Relaxed surfaces of AgLi3Ta2Nb2O12 (Pn-3)

Miller indices refer to the conventional cell with roughly a = 7.6 Å. A slab's termination, or an adsorbate's site, needn't be the most stable one. Unless it was free, the lattice is the bulk crystal's, which may come from another functional.

A (211) slab (8 Ag, 24 Li, 16 Nb, 96 O and 16 Ta atoms), relaxed in r2SCAN with the first 58 atoms held:
160
Lattice="10.7145 0 0 0 13.1226 0 0 0 26.9298" pbc="T T F"
O 4.335 4.404 11.382
O 4.333 10.967 11.381
O 1.617 3.888 11.683
O 1.619 10.451 11.682
O 9.692 4.859 12.026
O 9.69 11.422 12.025
O 7.999 0.485 12.315
O 7.999 7.047 12.317
O 6.974 4.404 12.412
O 6.976 10.967 12.411
Li 0 0 12.659
Ag 5.357 0 12.659
Ta 0 3.281 12.659
Ta 5.357 3.281 12.659
Li 0 6.561 12.659
Ag 5.357 6.561 12.659
Nb 0 9.842 12.659
Nb 5.357 9.842 12.659
O 3.74 2.157 12.906
O 3.738 8.717 12.907
O 2.716 6.076 13.004
O 2.716 12.636 13.002
O 1.023 1.702 13.293
O 1.024 8.262 13.294
O 9.097 2.673 13.636
O 9.096 9.233 13.637
O 6.38 2.157 13.936
O 6.381 8.717 13.937
Nb 2.679 1.094 14.206
Nb 8.036 1.094 14.206
O 0.595 4.343 14.226
Li 2.679 4.374 14.206
O 4.763 4.404 14.183
Li 8.036 4.374 14.206
Ta 2.679 7.655 14.206
Ta 8.036 7.655 14.206
O 0.595 10.906 14.228
Li 2.679 10.935 14.206
Li 8.036 10.935 14.206
O 4.763 10.967 14.185
O 9.692 0.03 14.475
O 9.69 6.592 14.474
O 6.976 6.076 14.775
O 6.974 12.636 14.776
O 4.335 0.485 15.119
O 4.333 7.047 15.118
O 2.641 2.673 15.41
O 2.641 9.233 15.408
O 1.617 0.03 15.505
O 1.619 6.592 15.504
Ag 0 2.187 15.752
Li 5.357 2.187 15.752
Nb 0 5.468 15.752
Nb 5.357 5.468 15.752
Ag 0 8.748 15.752
Li 5.357 8.748 15.752
Ta 0 12.029 15.752
Ta 5.357 12.029 15.752
O 2.944 1.217 6.954
Ag 0.187 4.505 7.121
O 8.765 4.511 7.118
O 2.371 4.309 7.197
O 7.519 11.028 7.382
Li 7.365 5.986 7.487
Li 2.601 6.219 7.832
O 3.819 8.02 7.812
Li 2.292 12.768 7.781
Ta 2.789 2.683 7.973
O 6.293 4.426 7.996
O 0.684 6.662 8.096
Ta 7.78 3.384 8.19
O 6.665 7.664 8.241
O 0.467 12.937 8.152
Li 7.705 12.931 8.222
O 6.727 1.589 8.295
O 9.437 2.058 8.279
O 9.237 8.762 8.309
Ag 10.355 10.91 8.33
Nb 7.396 9.612 8.437
Nb 3.033 9.397 8.776
O 1.204 9.157 8.857
O 5.453 9.685 8.902
O 4.343 2.75 9.058
O 2.996 11.362 9.117
Nb 10.572 1.076 9.339
O 1.49 2.253 9.263
Ta 10.53 7.668 9.304
Li 5.12 4.615 9.516
Ta 5.249 7.6 9.558
Nb 5.465 1.233 9.717
O 3.739 6.108 9.652
Li 5.077 11.309 9.717
O 9.099 6.482 9.826
O 9.025 12.959 9.779
O 8.078 3.835 9.999
O 6.394 12.662 10.036
O 7.962 10.317 10.102
O 6.322 6.112 10.297
O 3.503 8.569 10.306
O 3.832 0.442 10.412
O 1.224 6.667 10.766
O 1.122 13.11 10.823
Li 2.346 1.98 11.119
Nb 8.059 5.494 11.094
O 10.228 8.772 11.126
Ta 2.608 12.022 11.088
Ta 8.094 12.024 11.137
O 6.121 2.159 11.157
O 10.174 2.163 11.159
Nb 2.614 5.471 11.184
O 5.9 8.533 11.177
Li 8.243 2.301 11.331
Li 8.174 8.768 11.37
Li 2.213 8.617 11.583
O 9.119 4.363 16.026
O 9.129 10.906 16
O 8.089 1.744 16.078
O 8.107 8.291 16.079
O 6.373 3.925 16.447
O 6.364 10.472 16.442
O 3.73 4.93 16.734
O 3.74 11.505 16.759
Li 2.852 0.271 16.962
O 0.991 4.32 16.993
Li 2.823 6.807 17.005
O 0.999 10.893 17.012
Li 8.016 0.014 17.105
Li 8.033 6.547 17.109
O 10.063 0.082 17.236
O 10.075 6.686 17.253
Ta 2.654 3.435 17.431
Ta 8.024 3.494 17.441
O 5.999 6.525 17.357
Nb 8.006 10.066 17.421
O 5.996 13.089 17.351
O 4.279 2.159 17.525
Nb 2.661 10.015 17.454
O 4.308 8.745 17.557
O 1.739 1.628 18.005
O 1.757 8.18 18.042
O 8.111 5.008 18.436
O 8.104 11.572 18.386
O 9.583 2.668 18.484
O 9.678 9.39 18.521
Nb 0.005 1.187 18.602
Nb 5.508 1.285 18.618
Ta 5.54 7.842 18.616
Ta 10.71 7.829 18.593
O 6.968 2.386 18.771
O 7.04 8.904 18.771
O 2.761 3.966 19.161
O 2.74 10.531 19.173
Li 9.769 11.496 19.356
Li 9.477 5.29 19.673
Ag 3.731 5.597 19.901
Ag 3.687 12.171 19.936
O 10.585 0.072 19.975
O 10.488 6.82 20.056
O 4.84 0.726 20.193
O 4.886 7.266 20.205

A (100) slab (4 Ag, 12 Li, 8 Nb, 48 O and 8 Ta atoms), relaxed in r2SCAN with the first 32 atoms held:
80
Lattice="7.5763 0 0 0 7.5763 0 0 0 30.0526" pbc="T T F"
O 3.787 1.5 11.685
O 3.789 6.076 11.685
Li 0 0 13.132
Li 3.788 0 13.132
O 1.5 2.341 13.131
O 6.076 2.341 13.133
Li 0 3.788 13.132
Ag 3.788 3.788 13.132
O 1.5 5.235 13.133
O 6.076 5.235 13.131
O 6.129 0.001 14.632
O 3.789 1.5 14.58
O 3.787 6.076 14.58
O 1.447 7.575 14.632
Nb 1.894 1.894 15.026
Ta 5.682 1.894 15.026
Ta 1.894 5.682 15.026
Nb 5.682 5.682 15.026
O 2.341 3.789 15.42
O 5.235 3.787 15.42
O 7.575 2.288 15.473
O 0.001 5.288 15.473
Ag 0 0 16.92
Li 3.788 0 16.92
O 2.288 1.447 16.922
O 5.288 1.447 16.919
Li 0 3.788 16.92
Li 3.788 3.788 16.92
O 2.288 6.129 16.919
O 5.288 6.129 16.922
O 0.001 2.288 18.368
O 7.575 5.288 18.368
O 0.808 1.549 6.821
O 0.939 5.364 7.336
O 3.114 3.493 7.424
Nb 2.407 1.701 7.552
Ta 2.668 5.463 7.738
Ag 6.662 1.458 7.982
O 4.797 5.187 8.342
Li 6.918 5.467 8.381
Li 4.427 3.464 9.184
O 2.267 1.386 9.331
O 5.328 6.216 9.265
O 5.109 1.627 9.356
O 2.479 6.186 9.398
Li 3.932 0.054 9.689
O 7.575 5.392 10.682
O 0.035 2.2 10.795
O 2.329 3.792 10.867
O 5.292 3.825 10.864
Nb 5.793 1.869 11.15
Ta 1.957 1.975 11.286
Nb 1.749 5.731 11.257
Ta 5.606 5.668 11.29
O 6.1 7.566 11.567
O 1.486 7.57 11.658
O 5.274 3.782 18.395
O 2.311 3.777 18.485
Ta 1.817 1.88 18.763
Nb 5.537 1.943 18.796
Ta 5.745 5.763 18.766
Nb 2.005 5.658 18.902
O 1.503 0.037 19.189
O 6.117 0.004 19.186
O 3.823 5.988 19.258
O 3.786 1.604 19.371
Li 0.144 3.842 20.364
O 6.267 2.398 20.655
O 6.055 5.174 20.722
O 1.321 5.415 20.696
O 1.54 2.428 20.787
Li 0.639 7.253 20.869
O 1.009 1.399 21.711
Li 3.13 1.679 21.671
Ag 2.874 5.246 22.07
Ta 6.457 1.674 22.315
Nb 6.195 5.489 22.5
O 6.902 7.281 22.629
O 4.727 1.576 22.717
O 4.596 5.337 23.231

A (110) slab (4 Ag, 12 Li, 8 Nb, 48 O and 8 Ta atoms), relaxed in r2SCAN with the first 32 atoms held:
80
Lattice="7.5763 0 0 0 10.7145 0 0 0 25.0216" pbc="T T F"
O 0.001 0.595 11.116
O 3.787 5.952 11.116
Ta 1.894 0 11.153
Nb 5.682 0 11.153
Li 0 2.679 11.153
Li 3.788 2.679 11.153
O 0.001 4.763 11.19
Ta 1.894 5.357 11.153
Nb 5.682 5.357 11.153
Li 0 8.036 11.153
Li 3.788 8.036 11.153
O 3.787 10.12 11.19
O 2.341 1.617 12.213
O 5.235 1.619 12.214
O 1.447 6.974 12.213
O 6.129 6.976 12.214
O 2.288 4.335 12.807
O 5.288 4.333 12.809
O 1.5 9.692 12.807
O 6.076 9.69 12.809
O 7.575 2.716 13.237
O 3.789 8.073 13.237
Li 0 0 13.831
Ag 3.788 0 13.831
Nb 1.894 2.679 13.831
Ta 5.682 2.679 13.831
Ag 0 5.357 13.831
Li 3.788 5.357 13.831
Nb 1.894 8.036 13.831
Ta 5.682 8.036 13.831
O 3.789 2.641 14.426
O 7.575 7.999 14.426
O 1.828 4.197 7.474
O 5.847 4.264 7.516
O 1.96 9.555 7.474
O 5.517 9.622 7.516
Ag 7.543 0.008 7.875
O 3.831 2.262 7.879
Ag 3.821 5.366 7.875
O 7.533 7.619 7.879
Li 3.863 0.197 8.278
Li 7.502 5.554 8.278
O 0.012 2.314 8.478
Nb 1.991 2.75 8.507
Ta 5.63 2.763 8.51
O 3.776 7.671 8.478
Nb 1.797 8.108 8.507
Ta 5.734 8.12 8.51
O 2.205 0.847 9.462
O 5.418 0.868 9.479
O 1.583 6.205 9.462
O 5.947 6.225 9.479
O 2.288 3.58 10.152
O 5.306 3.566 10.153
O 1.501 8.938 10.152
O 6.059 8.924 10.153
O 1.559 0.893 14.801
O 6.05 0.905 14.821
O 2.229 6.25 14.801
O 5.315 6.262 14.821
O 6.06 3.622 15.444
O 5.305 8.98 15.444
O 1.535 3.623 15.462
O 2.253 8.98 15.462
Nb 5.782 0.124 16.51
Ta 1.878 0.157 16.496
Li 3.258 2.871 16.46
Ta 1.91 5.514 16.496
Nb 5.583 5.481 16.51
Li 0.53 8.229 16.46
Li 7.552 2.881 16.665
Li 3.813 8.238 16.665
O 3.691 4.734 16.84
O 0.097 10.091 16.84
O 7.543 5.294 16.899
O 3.821 10.651 16.899
O 6.08 1.578 17.446
O 1.747 1.728 17.351
O 5.284 6.935 17.446
O 2.041 7.085 17.351

A (310) slab (10 Ag, 30 Li, 20 Nb, 120 O and 20 Ta atoms), relaxed in r2SCAN with the first 72 atoms held:
200
Lattice="7.5763 0 0 0 23.9584 0 0 0 27.3444" pbc="T T F"
O 2.288 10.04 11.452
O 5.288 10.042 11.451
O 1.5 22.019 11.452
O 6.076 22.021 11.451
O 1.447 4.566 11.75
O 2.341 16.545 11.75
O 6.129 4.567 11.752
O 7.575 11.68 11.791
O 5.235 16.546 11.752
O 3.789 23.659 11.791
O 3.787 7.837 12.242
O 0.001 19.816 12.242
Ag 0 2.396 12.474
Li 3.788 2.396 12.474
Ta 1.894 8.385 12.474
Nb 5.682 8.385 12.474
Li 0 14.375 12.474
Ag 3.788 14.375 12.474
Ta 1.894 20.365 12.474
Nb 5.682 20.365 12.474
O 0.001 8.934 12.707
O 3.787 20.913 12.707
O 1.447 0.225 13.199
O 6.129 0.225 13.197
O 3.789 5.091 13.157
O 2.341 12.205 13.199
O 5.235 12.204 13.197
O 7.575 17.07 13.157
O 1.5 6.731 13.497
O 6.076 6.729 13.497
O 2.288 18.71 13.497
O 5.288 18.708 13.497
Nb 1.894 4.792 13.672
Ta 5.682 4.792 13.672
Li 0 10.781 13.672
Li 3.788 10.781 13.672
Nb 1.894 16.771 13.672
Ta 5.682 16.771 13.672
Li 0 22.761 13.672
Li 3.788 22.761 13.672
O 2.288 2.852 13.848
O 5.288 2.855 13.847
O 1.5 14.832 13.848
O 6.076 14.834 13.847
O 2.341 9.358 14.145
O 5.235 9.359 14.148
O 1.447 21.337 14.145
O 6.129 21.338 14.148
O 7.575 4.492 14.187
O 3.789 16.472 14.187
O 3.787 0.649 14.638
O 0.001 12.629 14.638
Ta 1.894 1.198 14.87
Nb 5.682 1.198 14.87
Li 0 7.188 14.87
Ag 3.788 7.188 14.87
Ta 1.894 13.177 14.87
Nb 5.682 13.177 14.87
Ag 0 19.167 14.87
Li 3.788 19.167 14.87
O 0.001 1.746 15.103
O 3.787 13.726 15.103
O 2.341 5.017 15.595
O 5.235 5.016 15.593
O 7.575 9.883 15.553
O 1.447 16.996 15.595
O 6.129 16.996 15.593
O 3.789 21.862 15.553
O 2.288 11.523 15.893
O 5.288 11.52 15.893
O 1.5 23.502 15.893
O 6.076 23.5 15.893
O 3.667 23.443 6.908
O 0.127 23.733 7.274
O 5.633 1.418 7.449
Ag 0.126 16.625 7.567
O 1.67 21.307 7.648
Ta 1.886 23.112 7.625
Nb 5.531 23.558 7.605
O 5.872 21.547 7.772
Li 0.03 1.821 7.947
Li 4.537 16.722 7.895
O 5.733 18.334 7.9
Li 3.894 2.27 7.956
O 1.78 18.064 8.104
O 1.983 2.251 8.193
O 2.152 8.771 8.327
O 5.947 15.42 8.273
O 0 7.036 8.362
O 5.447 8.815 8.383
O 1.567 14.578 8.49
O 3.734 20.105 8.689
O 1.785 5.059 8.817
Ag 0.024 9.967 8.787
Li 0.1 12.99 8.83
Ta 5.692 19.893 8.792
O 5.866 5.085 8.884
Li 3.795 9.519 8.924
Li 2.91 12.996 8.927
Nb 1.862 19.647 8.896
Nb 1.818 7.124 8.991
Ta 5.734 7.149 9.049
O 3.805 6.783 9.317
O 0.017 20.095 9.347
O 1.521 11.847 9.387
O 6.213 11.784 9.35
O 2.208 23.501 9.361
O 5.194 23.626 9.395
O 7.464 2.955 9.633
Ta 1.903 3.415 9.63
O 3.757 15.937 9.625
O 3.903 3.439 9.662
Nb 5.79 3.728 10.098
Ta 1.811 15.495 10.076
Nb 5.728 15.551 10.098
O 0.036 16.361 10.246
Ag 3.774 21.748 10.226
Li 0 21.812 10.363
O 3.795 12.437 10.711
O 5.335 19.48 10.727
O 7.565 0.165 10.77
O 1.475 7.294 10.817
O 6.213 7.316 10.824
O 2.231 19.325 10.79
O 6.124 13.985 10.931
O 2.207 1.904 11.083
Ta 5.634 11.854 11.091
O 1.542 14.024 11.138
O 5.38 1.929 11.164
Nb 1.817 11.829 11.228
Li 3.76 17.754 11.182
Nb 1.848 0.101 11.316
Ta 5.673 0.089 11.316
Li 3.451 6.134 11.363
Li 0.125 17.937 11.414
Li 0.127 6.023 11.589
Li 7.546 15.616 15.81
Li 3.942 15.651 15.906
Li 7.247 4.023 15.962
Nb 1.912 21.5 15.959
Ta 5.76 21.481 15.992
O 1.591 7.558 16.212
Nb 1.786 9.644 16.151
Li 3.794 4.187 16.326
O 5.98 7.57 16.28
Ta 5.669 9.587 16.251
O 2.297 19.706 16.256
O 5.232 19.717 16.274
O 2.305 2.118 16.6
O 5.31 2.174 16.593
O 1.47 14.253 16.587
O 6.033 14.326 16.585
O 3.783 9.353 16.726
O 0.009 21.27 16.651
Li 0.004 0.239 16.825
O 3.772 17.439 16.994
O 0.001 5.364 17.214
Ag 3.797 23.887 17.185
Li 3.846 11.544 17.337
Ta 1.816 6.103 17.397
Ta 1.903 17.876 17.395
O 7.555 18.443 17.402
Nb 5.726 6.137 17.527
Nb 5.663 17.948 17.467
O 3.784 5.829 17.666
O 1.457 9.691 17.96
O 6.228 9.739 17.974
O 2.277 21.952 18.083
O 5.326 21.97 18.08
O 7.573 1.694 18.197
Li 0.37 20.022 18.339
Li 3.713 20.07 18.265
Nb 1.925 2.19 18.428
Ta 5.665 2.2 18.424
Nb 1.825 14.233 18.401
Ta 5.688 14.254 18.398
Li 2.915 8.617 18.536
Ag 7.574 11.468 18.46
O 3.756 14.744 18.621
O 1.626 16.425 18.596
O 5.882 16.43 18.617
O 1.874 3.895 18.74
O 5.713 3.929 18.716
Li 7.561 8.409 18.717
O 5.398 12.529 18.713
O 3.811 1.734 18.846
O 2.044 12.541 18.822
O 2.149 19.145 18.787
O 5.229 19.097 18.847
O 1.65 7.144 18.861
O 6.091 7.046 18.972
O 7.529 14.44 19.168
Li 7.549 16.308 19.396
Ag 3.74 17.115 19.639
O 1.767 0.296 19.665
O 5.841 0.264 19.666
Ta 1.952 22.49 19.773
Nb 5.668 22.469 19.766
O 0.047 21.934 20.078
O 3.798 22.2 20.45

A (100) slab (8 Ag, 24 Li, 16 Nb, 96 O and 16 Ta atoms), relaxed in r2SCAN with the first 64 atoms held:
160
Lattice="7.5763 0 0 0 15.1526 0 0 0 30.055" pbc="T T F"
O 0.001 2.288 12.687
O 2.341 3.787 12.739
O 5.235 3.789 12.739
O 7.575 5.288 12.687
O 0.001 9.864 12.687
O 2.341 11.363 12.739
O 5.235 11.366 12.739
O 7.575 12.864 12.687
Ta 1.894 1.894 13.133
Nb 5.682 1.894 13.133
Nb 1.894 5.682 13.133
Ta 5.682 5.682 13.133
Ta 1.894 9.47 13.133
Nb 5.682 9.47 13.133
Nb 1.894 13.259 13.133
Ta 5.682 13.259 13.133
O 1.447 0.001 13.528
O 6.129 -0.001 13.528
O 1.447 7.578 13.528
O 6.129 7.575 13.528
O 3.787 1.5 13.58
O 3.789 6.076 13.58
O 3.787 9.076 13.58
O 3.789 13.653 13.58
Li 0 0 15.028
Li 3.788 0 15.028
O 1.5 2.341 15.026
O 6.076 2.341 15.029
Li 0 3.788 15.028
Ag 3.788 3.788 15.028
O 1.5 5.235 15.029
O 6.076 5.235 15.026
Li 0 7.576 15.028
Li 3.788 7.576 15.028
O 1.5 9.917 15.026
O 6.076 9.917 15.029
Li 0 11.364 15.028
Ag 3.788 11.364 15.028
O 1.5 12.812 15.029
O 6.076 12.812 15.026
O 1.447 -0.001 16.528
O 6.129 0.001 16.528
O 3.789 1.5 16.475
O 3.787 6.076 16.475
O 1.447 7.575 16.528
O 6.129 7.578 16.528
O 3.789 9.076 16.475
O 3.787 13.653 16.475
Nb 1.894 1.894 16.922
Ta 5.682 1.894 16.922
Ta 1.894 5.682 16.922
Nb 5.682 5.682 16.922
Nb 1.894 9.47 16.922
Ta 5.682 9.47 16.922
Ta 1.894 13.259 16.922
Nb 5.682 13.259 16.922
O 2.341 3.789 17.316
O 5.235 3.787 17.316
O 2.341 11.366 17.316
O 5.235 11.363 17.316
O 7.575 2.288 17.368
O 0.001 5.288 17.368
O 7.575 9.864 17.368
O 0.001 12.864 17.368
Ag 3.769 4.014 7.111
Li 7.574 3.726 7.217
O 1.72 5.058 7.426
O 5.831 5.079 7.412
O 6.156 2.251 7.531
Li 0.032 0.755 7.634
O 1.476 2.232 7.574
Li 3.461 15.026 7.955
O 1.537 14.721 8.413
O 6.075 14.854 8.605
O 1.523 7.698 8.733
O 6.04 7.711 8.726
O 3.788 9.309 8.847
O 1.947 11.313 8.865
O 5.616 11.335 8.901
O 3.781 13.371 8.86
O 3.779 1.382 9.019
Ta 1.856 5.759 9.087
Nb 5.697 5.763 9.055
O 3.783 6.131 9.142
Ta 5.649 2.022 9.269
Nb 1.932 2.101 9.32
Nb 1.954 9.42 9.36
Ta 5.682 9.452 9.377
Ta 1.859 13.184 9.391
Nb 5.656 13.255 9.4
O 7.569 5.418 9.657
O 0.006 1.953 9.8
O 2.303 3.847 9.806
O 5.299 3.788 9.764
O 0.001 9.722 9.831
O 7.568 12.872 9.898
Li 3.794 7.132 10.989
Ag 0.015 0.017 11.193
Li 3.787 0.216 11.199
Li 3.835 4.027 11.227
Ag 7.562 7.472 11.17
O 2.393 9.242 11.174
O 5.181 9.254 11.166
O 2.324 13.607 11.175
O 5.228 13.619 11.196
O 2.23 1.37 11.282
O 5.359 1.38 11.281
Li 7.475 3.896 11.252
O 5.386 6.139 11.277
O 2.173 6.158 11.273
Li 7.564 11.335 11.275
Li 3.795 10.983 11.527
Li 3.781 3.407 18.528
Li 0.012 3.758 18.78
O 5.346 8.947 18.773
O 2.217 8.956 18.774
Li 0.101 11.472 18.803
Li 3.741 11.604 18.828
O 2.19 13.716 18.778
O 5.404 13.734 18.782
O 2.395 1.677 18.889
O 5.183 1.665 18.881
O 2.349 6.042 18.859
O 5.253 6.031 18.88
Ag 7.562 7.594 18.862
Li 3.789 7.793 18.856
Ag 0.015 15.048 18.885
Li 3.782 14.708 19.066
O 7.575 2.146 20.224
O 0.008 5.296 20.157
O 5.273 11.424 20.249
O 7.571 9.529 20.255
O 2.277 11.364 20.291
O 0.007 12.994 20.398
Nb 5.622 1.843 20.695
Ta 1.894 1.875 20.678
Ta 5.718 5.607 20.664
Nb 1.92 5.678 20.655
Nb 5.645 9.677 20.735
Ta 1.927 9.598 20.786
O 3.794 13.708 20.913
O 3.797 8.958 21.036
Nb 1.88 13.339 21
Ta 5.72 13.335 20.968
O 3.788 1.733 21.208
O 5.629 3.736 21.19
O 1.96 3.759 21.154
O 3.795 5.795 21.195
O 1.536 0.134 21.329
O 6.053 0.122 21.322
O 1.501 7.277 21.45
O 6.039 7.145 21.642
Li 4.115 7.449 22.1
Li 7.544 8.331 22.421
O 1.421 9.827 22.524
O 6.1 9.809 22.481
O 5.856 12.635 22.63
O 1.745 12.655 22.643
Li 0.002 11.302 22.838
Ag 3.807 11.59 22.944
